Relaxed structures: P4/nmm TaMoN(001) on Fm-3m LaS(100)

9 cells of TaMoN(001) on 5 of LaS(100), with [010] along [01-3]; the film is strained by +0.6% and +0.6% in the plane and −0.2% along its normal. The learned potential PET-MAD placed the film on the substrate, for up to three pairs of terminations. DFT then relaxed up to 6 Å on each side of the interface, with the rest of the substrate held and the rest of the film rigid, and the same atoms of each slab alone.

The interface (20 La, 36 Mo, 36 N, 20 S and 36 Ta atoms), relaxed in r2SCAN+rVV10:
148
Lattice="4.1477 8.2953 0 -8.2953 4.1477 0 0 0 38.4" pbc="T T F"
S -0.001 0.006 6.566
S -4.149 4.153 6.566
S -0.001 4.153 6.566
S -4.149 8.301 6.566
S -0.001 8.301 6.566
La -2.076 2.08 6.814
La -6.224 6.227 6.814
La -2.076 6.227 6.814
La 2.072 6.227 6.814
La -2.076 10.375 6.814
La 0 0.004 9.611
S -2.076 2.078 9.62
La -4.148 4.152 9.611
La 0 4.152 9.611
S -6.223 6.226 9.62
S -2.076 6.226 9.62
S 2.072 6.226 9.62
La -4.148 8.3 9.611
La 0 8.3 9.611
S -2.076 10.374 9.62
La -2.067 2.081 12.537
La -6.216 6.217 12.537
La -2.072 6.221 12.529
La 2.07 6.231 12.539
La -2.08 10.367 12.54
S 0.001 0.002 12.568
S -4.137 4.153 12.61
S -0.001 4.16 12.606
S -4.143 8.286 12.609
S -0.011 8.295 12.606
S -2.129 2.072 15.389
S 2.08 6.17 15.399
S -6.214 6.275 15.391
S -2.025 10.367 15.402
La -0.057 4.022 15.608
La -8.287 4.159 15.576
La -4.264 4.197 15.616
S -2.066 6.221 15.569
La 0.131 8.236 15.603
La -4.098 8.418 15.611
N -8.243 4.13 18.164
N -1.271 4.112 18.159
N -4.116 5.456 18.164
N 0.072 6.951 18.16
N -2.766 8.3 18.165
N -5.451 2.776 18.276
N -6.881 6.917 18.284
N -5.447 9.635 18.27
N 1.415 9.637 18.279
Ta -2.022 6.208 18.414
Ta -0.633 2.055 18.571
Ta -3.335 3.391 18.617
Ta -6.175 4.82 18.575
Ta 0.799 4.883 18.614
Ta -4.832 7.518 18.621
Ta 2.126 7.588 18.569
Ta -0.699 9.022 18.62
Ta -3.401 10.356 18.572
Mo -2.707 1.355 20.435
Mo -5.479 2.759 20.434
Mo -8.242 4.129 20.384
Mo -1.322 4.151 20.373
Mo -4.073 5.506 20.377
Mo -6.869 6.894 20.438
Mo 0.035 6.9 20.373
Mo -2.716 8.259 20.377
Mo -5.465 9.665 20.43
Mo -0.639 2.057 21.896
Mo -3.397 3.451 21.892
Mo -6.167 4.822 21.896
Mo 0.733 4.827 21.891
Mo -2.019 6.204 21.89
Mo -4.773 7.583 21.891
Mo 2.127 7.585 21.896
Mo -0.641 8.957 21.891
Mo -3.402 10.351 21.896
Ta -2.71 1.366 23.725
Ta -5.475 2.748 23.725
Ta -8.241 4.131 23.725
Ta -1.328 4.131 23.725
Ta -4.093 5.513 23.725
Ta -6.858 6.896 23.725
Ta 0.055 6.896 23.725
Ta -2.71 8.279 23.725
Ta -5.475 9.661 23.725
N -0.636 2.057 24.062
N -3.402 3.44 24.062
N -6.167 4.822 24.062
N 0.746 4.822 24.062
N -2.019 6.205 24.062
N -4.784 7.587 24.062
N 2.129 7.587 24.062
N -0.637 8.97 24.062
N -3.402 10.352 24.062
N -2.71 1.366 25.975
N -5.475 2.748 25.975
N -8.241 4.131 25.975
N -1.328 4.131 25.975
N -4.093 5.513 25.975
N -6.858 6.896 25.975
N 0.055 6.896 25.975
N -2.71 8.279 25.975
N -5.475 9.661 25.975
Ta -0.636 2.057 26.312
Ta -3.402 3.44 26.312
Ta -6.167 4.822 26.312
Ta 0.746 4.822 26.312
Ta -2.019 6.205 26.312
Ta -4.784 7.587 26.312
Ta 2.129 7.587 26.312
Ta -0.637 8.97 26.312
Ta -3.402 10.352 26.312
Mo -2.717 1.361 28.144
Mo -5.482 2.744 28.144
Mo -8.247 4.126 28.144
Mo -1.335 4.126 28.144
Mo -4.1 5.509 28.144
Mo -6.865 6.891 28.144
Mo 0.048 6.891 28.144
Mo -2.717 8.274 28.144
Mo -5.482 9.656 28.144
Mo -0.641 2.052 29.623
Mo -3.406 3.435 29.623
Mo -6.171 4.817 29.623
Mo 0.742 4.817 29.623
Mo -2.023 6.2 29.623
Mo -4.788 7.583 29.623
Mo 2.125 7.583 29.623
Mo -0.641 8.965 29.623
Mo -3.406 10.348 29.623
Ta -2.715 1.36 31.444
Ta -5.48 2.742 31.444
Ta -8.245 4.125 31.444
Ta -1.333 4.125 31.444
Ta -4.098 5.507 31.444
Ta -6.863 6.89 31.444
Ta 0.05 6.89 31.444
Ta -2.715 8.272 31.444
Ta -5.48 9.655 31.444
N -0.642 2.049 31.807
N -3.407 3.431 31.807
N -6.172 4.814 31.807
N 0.741 4.814 31.807
N -2.025 6.197 31.807
N -4.79 7.579 31.807
N 2.123 7.579 31.807
N -0.642 8.962 31.807
N -3.407 10.344 31.807

The strained slab of P4/nmm TaMoN(001) alone (36 Mo, 36 N and 36 Ta atoms), relaxed in r2SCAN+rVV10:
108
Lattice="4.1477 8.2953 0 -8.2953 4.1477 0 0 0 26.88" pbc="T T F"
N -2.709 1.368 6.627
N -5.474 2.75 6.627
N -8.239 4.133 6.627
N -1.327 4.133 6.627
N -4.092 5.516 6.627
N -6.857 6.898 6.627
N 0.056 6.898 6.627
N -2.709 8.281 6.627
N -5.474 9.663 6.627
Ta -0.635 2.059 7.016
Ta -3.4 3.442 7.016
Ta -6.165 4.825 7.016
Ta 0.747 4.825 7.016
Ta -2.018 6.207 7.016
Ta -4.783 7.59 7.016
Ta 2.13 7.59 7.016
Ta -0.635 8.972 7.016
Ta -3.4 10.355 7.016
Mo -2.709 1.368 8.815
Mo -5.475 2.75 8.815
Mo -8.24 4.133 8.815
Mo -1.327 4.133 8.815
Mo -4.092 5.516 8.815
Mo -6.857 6.898 8.815
Mo 0.056 6.898 8.815
Mo -2.709 8.281 8.815
Mo -5.475 9.663 8.815
Mo -0.636 2.059 10.32
Mo -3.401 3.442 10.32
Mo -6.166 4.824 10.32
Mo 0.747 4.824 10.32
Mo -2.018 6.207 10.32
Mo -4.783 7.59 10.32
Mo 2.129 7.589 10.32
Mo -0.636 8.972 10.32
Mo -3.401 10.355 10.32
Ta -2.709 1.368 12.147
Ta -5.475 2.751 12.147
Ta -8.24 4.133 12.147
Ta -1.327 4.133 12.147
Ta -4.092 5.516 12.147
Ta -6.857 6.898 12.147
Ta 0.056 6.898 12.147
Ta -2.709 8.281 12.147
Ta -5.475 9.663 12.147
N -0.636 2.059 12.484
N -3.401 3.442 12.484
N -6.166 4.824 12.484
N 0.747 4.824 12.484
N -2.018 6.207 12.484
N -4.783 7.59 12.484
N 2.129 7.589 12.484
N -0.636 8.972 12.484
N -3.401 10.355 12.484
N -2.709 1.368 14.397
N -5.475 2.751 14.397
N -8.24 4.133 14.397
N -1.327 4.133 14.397
N -4.092 5.516 14.397
N -6.857 6.898 14.397
N 0.056 6.898 14.397
N -2.709 8.281 14.397
N -5.475 9.663 14.397
Ta -0.636 2.059 14.734
Ta -3.401 3.442 14.734
Ta -6.166 4.824 14.734
Ta 0.747 4.824 14.734
Ta -2.018 6.207 14.734
Ta -4.783 7.59 14.734
Ta 2.129 7.589 14.734
Ta -0.636 8.972 14.734
Ta -3.401 10.355 14.734
Mo -2.716 1.363 16.566
Mo -5.481 2.746 16.566
Mo -8.247 4.128 16.566
Mo -1.334 4.128 16.566
Mo -4.099 5.511 16.566
Mo -6.864 6.894 16.566
Mo 0.049 6.893 16.566
Mo -2.716 8.276 16.566
Mo -5.481 9.659 16.566
Mo -0.64 2.055 18.045
Mo -3.405 3.437 18.045
Mo -6.17 4.82 18.045
Mo 0.743 4.82 18.045
Mo -2.022 6.202 18.045
Mo -4.787 7.585 18.045
Mo 2.125 7.585 18.045
Mo -0.64 8.967 18.045
Mo -3.405 10.35 18.045
Ta -2.714 1.362 19.866
Ta -5.479 2.744 19.866
Ta -8.245 4.127 19.866
Ta -1.332 4.127 19.866
Ta -4.097 5.51 19.866
Ta -6.862 6.892 19.866
Ta 0.051 6.892 19.866
Ta -2.714 8.275 19.866
Ta -5.479 9.657 19.866
N -0.641 2.051 20.229
N -3.406 3.434 20.229
N -6.171 4.816 20.229
N 0.741 4.816 20.229
N -2.024 6.199 20.229
N -4.789 7.581 20.229
N 2.124 7.581 20.229
N -0.641 8.964 20.229
N -3.406 10.346 20.229
